Relaxed structures: Im-3m Li(110) on Pm-3m CoAl(110)

4 cells of Li(110) on 3 of CoAl(110), with [1-10] along [1-11]; the film is strained by −0.7% and −0.7% in the plane and +0.5% along its normal. The learned potential PET-MAD placed the film on the substrate, for up to three pairs of terminations. DFT then relaxed up to 6 Å on each side of the interface, with the rest of the substrate held and the rest of the film rigid, and the same atoms of each slab alone.

The interface (Al18Co18Li20), relaxed in r2SCAN+rVV10:
56
Lattice="2.8165 3.9832 0 -5.633 3.9832 0 0 0 35.84" pbc="T T F"
Al -4.224 3.988 6.898
Al -1.408 3.988 6.898
Al 1.409 3.988 6.898
Co -2.816 1.994 7.056
Co 0.001 1.994 7.056
Co -2.816 5.978 7.056
Al -1.408 1.991 8.947
Al 1.408 1.991 8.947
Al -1.408 5.974 8.947
Co -5.633 3.982 8.994
Co -2.816 3.982 8.994
Co 0.001 3.982 8.994
Al -4.225 3.983 10.941
Al -1.409 3.983 10.941
Al 1.408 3.983 10.941
Co -2.816 1.992 10.951
Co 0 1.992 10.951
Co -2.816 5.975 10.951
Co 0 0 12.934
Al -1.408 1.991 12.938
Al 1.409 1.991 12.94
Co -2.817 3.982 12.936
Co 0.001 3.984 12.936
Al -1.407 5.975 12.938
Co -2.815 1.991 14.909
Co -0.004 1.99 14.901
Al -4.232 3.982 14.949
Al -1.409 3.983 14.937
Al 1.418 3.983 14.946
Co -2.812 5.975 14.9
Al 1.406 1.99 16.926
Co -2.813 3.999 16.86
Co 0 3.969 16.852
Co -2.817 7.963 16.909
Al -1.423 1.994 16.973
Al -1.39 5.972 16.967
Li 0.033 1.352 19.242
Li -2.856 3.488 19.225
Li 0.016 4.375 19.224
Li -2.851 6.485 19.246
Li -1.376 2.46 21.809
Li 1.441 3.462 21.812
Li -4.195 4.467 21.814
Li -1.379 5.471 21.814
Li 0.017 1.452 24.399
Li -2.8 3.443 24.399
Li 0.017 4.439 24.399
Li -2.8 6.431 24.399
Li -1.394 2.447 26.822
Li 1.423 3.442 26.822
Li -4.21 4.438 26.822
Li -1.394 5.434 26.822
Li 0.013 1.459 29.192
Li -2.804 3.45 29.192
Li 0.013 4.446 29.192
Li -2.804 6.438 29.192

The strained slab of Im-3m Li(110) alone (Li20), relaxed in r2SCAN+rVV10:
20
Lattice="2.8165 3.9832 0 -5.633 3.9832 0 0 0 23.04" pbc="T T F"
Li 0.027 1.447 6.73
Li -2.789 3.438 6.73
Li 0.027 4.434 6.73
Li -2.789 6.426 6.73
Li -1.377 2.437 9.098
Li 1.439 3.432 9.098
Li -4.194 4.428 9.098
Li -1.377 5.424 9.098
Li 0.032 1.439 11.517
Li -2.785 3.43 11.517
Li 0.032 4.426 11.517
Li -2.785 6.418 11.517
Li -1.379 2.434 13.941
Li 1.438 3.429 13.941
Li -4.195 4.425 13.941
Li -1.379 5.421 13.941
Li 0.028 1.446 16.31
Li -2.789 3.437 16.31
Li 0.028 4.433 16.31
Li -2.789 6.425 16.31
